Relaxed surfaces of PoS26Be27 (F-43m)

Miller indices refer to the conventional cell with roughly a = 14.7 Å. A slab's termination, or an adsorbate's site, needn't be the most stable one. Unless it was free, the lattice is the bulk crystal's, which may come from another functional.

A (110) slab (54 Be, 2 Po and 52 S atoms), relaxed in r2SCAN with the first 36 atoms held:
108
Lattice="10.4094 0 0 0 14.7211 0 0 0 23.0221" pbc="T T F"
Po 0 0 10.667
S 3.517 0.002 10.667
S 6.892 0.002 10.667
Be 5.205 1.224 10.667
Be 1.94 1.372 10.667
Be 8.469 1.372 10.667
S 0 4.909 10.667
S 3.471 4.906 10.667
S 6.939 4.906 10.667
Be 1.739 6.131 10.667
Be 5.205 6.137 10.667
Be 8.67 6.131 10.667
S 0 9.812 10.667
S 3.469 9.814 10.667
S 6.94 9.814 10.667
Be 1.731 11.033 10.667
Be 5.205 11.041 10.667
Be 8.678 11.033 10.667
S 1.76 2.487 12.425
S 5.205 2.454 12.401
S 8.649 2.487 12.425
Be 0 3.688 12.399
Be 3.468 3.68 12.404
Be 6.942 3.68 12.404
S 1.733 7.361 12.401
S 5.205 7.359 12.355
S 8.676 7.361 12.401
Be 0 8.59 12.406
Be 3.463 8.585 12.399
Be 6.947 8.585 12.399
S 1.757 12.234 12.427
S 8.652 12.234 12.427
S 5.205 12.268 12.403
Be 3.473 13.497 12.409
Be 6.936 13.497 12.409
Be 0 13.349 12.608
S 0 0.009 7.022
S 3.478 4.923 7.128
S 6.931 4.923 7.128
S 0 9.736 7.14
S 3.489 9.724 7.134
S 6.92 9.724 7.134
S 0 4.898 7.154
S 3.471 14.698 7.164
S 6.939 14.698 7.164
Be 1.729 0.923 7.602
Be 5.205 0.926 7.621
Be 8.681 0.923 7.602
Be 1.736 5.841 7.605
Be 8.673 5.841 7.605
Be 5.205 5.864 7.591
Be 1.758 10.657 7.578
Be 5.205 10.694 7.603
Be 8.652 10.657 7.578
Be 0 13.365 8.619
S 1.77 2.521 8.902
S 5.205 2.491 8.933
S 8.64 2.521 8.902
Be 0 3.713 8.888
Be 3.486 3.735 8.854
Be 6.923 3.735 8.854
Be 0 8.591 8.896
Be 3.473 8.59 8.898
Be 6.936 8.59 8.898
S 1.756 12.225 8.875
S 8.654 12.225 8.875
S 5.205 12.264 8.927
Be 3.473 13.495 8.873
Be 6.936 13.495 8.873
S 1.736 7.376 8.955
S 5.205 7.378 8.957
S 8.674 7.376 8.955
S 3.469 0.014 14.134
S 6.94 0.014 14.134
S 0 4.921 14.112
S 3.472 4.938 14.111
S 6.938 4.938 14.111
Be 5.205 6.131 14.144
S 0 9.84 14.115
S 3.472 9.807 14.128
S 6.938 9.807 14.128
S 0 0.005 14.228
Be 1.741 1.237 14.198
Be 5.205 1.244 14.176
Be 8.669 1.237 14.198
Be 1.728 6.15 14.163
Be 8.681 6.15 14.163
Be 1.755 11.032 14.181
Be 5.205 11.039 14.188
Be 8.654 11.032 14.181
Be 3.474 3.389 15.444
Be 6.936 3.389 15.444
Be 0 8.281 15.418
Be 0 3.38 15.453
Be 3.321 8.359 15.55
Be 7.088 8.359 15.55
Be 0 13.161 15.525
Be 3.47 13.173 15.459
Be 6.94 13.173 15.459
S 1.74 2.446 15.913
S 5.205 2.439 15.9
S 8.669 2.446 15.913
S 1.666 7.311 15.903
S 8.744 7.311 15.903
S 1.747 12.211 15.922
S 5.205 12.23 15.91
S 8.663 12.211 15.922
Po 5.205 7.238 16.527

A (110) slab (54 Be, 2 Po and 52 S atoms), relaxed in r2SCAN:
108
Lattice="10.4094 0 0 0 14.7211 0 0 0 23.3851" pbc="T T F"
S 1.786 2.69 7.209
S 8.624 2.69 7.209
S 1.83 12.03 7.218
S 8.58 12.03 7.218
S 5.205 2.581 7.291
S 5.205 7.39 7.338
S 5.205 12.203 7.321
S 1.739 7.388 7.355
S 8.671 7.388 7.355
Be 0 12.835 7.423
Be 0 3.534 7.738
Be 3.503 3.577 7.741
Be 6.907 3.577 7.741
Be 3.466 13.155 7.722
Be 6.943 13.155 7.722
Be 0 8.313 7.819
Be 3.475 8.321 7.82
Be 6.935 8.321 7.82
Po 0 0.053 8.791
Be 1.934 1.477 8.912
Be 8.476 1.477 8.912
S 3.505 0.063 9.001
S 6.904 0.063 9.001
Be 5.205 1.302 8.965
S 0 5.021 9.142
Be 1.74 6.228 9.1
Be 8.669 6.228 9.1
Be 5.205 6.251 9.098
Be 1.753 11.025 9.061
Be 8.657 11.025 9.061
Be 5.205 11.061 9.082
S 3.482 5.034 9.164
S 6.928 5.034 9.164
S 0 9.842 9.166
S 3.484 9.832 9.192
S 6.925 9.832 9.192
S 1.756 2.539 10.76
S 5.205 2.511 10.773
S 8.653 2.539 10.76
Be 0 3.756 10.833
S 1.754 12.288 10.792
S 5.205 12.319 10.806
S 8.656 12.288 10.792
Be 3.471 13.555 10.791
Be 6.938 13.555 10.791
Be 3.472 3.75 10.859
Be 6.937 3.75 10.859
S 1.735 7.419 10.893
S 5.205 7.411 10.891
S 8.675 7.419 10.893
Be 0 8.639 10.923
Be 3.47 8.631 10.945
Be 6.939 8.631 10.945
Be 0 13.44 10.877
Be 1.734 1.271 12.44
Be 8.675 1.271 12.44
S 0 0.05 12.494
S 3.47 0.058 12.492
S 6.939 0.058 12.492
Be 5.205 1.278 12.462
Be 5.205 6.08 12.508
Be 1.733 11.111 12.526
Be 8.677 11.111 12.526
S 3.451 4.928 12.593
S 6.958 4.928 12.593
S 0 4.958 12.579
Be 1.734 6.195 12.594
Be 8.676 6.195 12.594
S 0 9.872 12.612
S 3.449 9.899 12.625
S 6.961 9.899 12.625
Be 5.205 11.117 12.552
S 1.72 2.471 14.193
S 5.205 2.482 14.219
S 8.689 2.471 14.193
S 1.723 12.395 14.221
S 5.205 12.381 14.244
S 8.686 12.395 14.221
Be 0 3.701 14.303
Be 3.452 3.664 14.324
Be 6.957 3.664 14.324
Be 0 13.612 14.287
Be 3.465 13.589 14.285
Be 6.945 13.589 14.285
S 1.699 7.424 14.384
S 8.71 7.424 14.384
Be 0 8.663 14.42
Be 3.271 8.838 14.473
Be 7.139 8.838 14.473
Po 5.205 7.414 14.594
Be 1.73 0.961 15.565
Be 5.205 0.952 15.567
Be 8.679 0.961 15.565
Be 1.702 10.938 15.644
Be 5.205 10.894 15.647
Be 8.708 10.938 15.644
Be 1.738 5.795 15.663
Be 8.671 5.795 15.663
S 0 0.03 16.048
S 3.466 0.027 16.03
S 6.943 0.027 16.03
Be 5.205 5.474 15.962
S 0 4.843 16.064
S 0 9.941 16.094
S 3.375 4.669 16.167
S 7.034 4.669 16.167
S 3.419 10.051 16.176
S 6.991 10.051 16.176
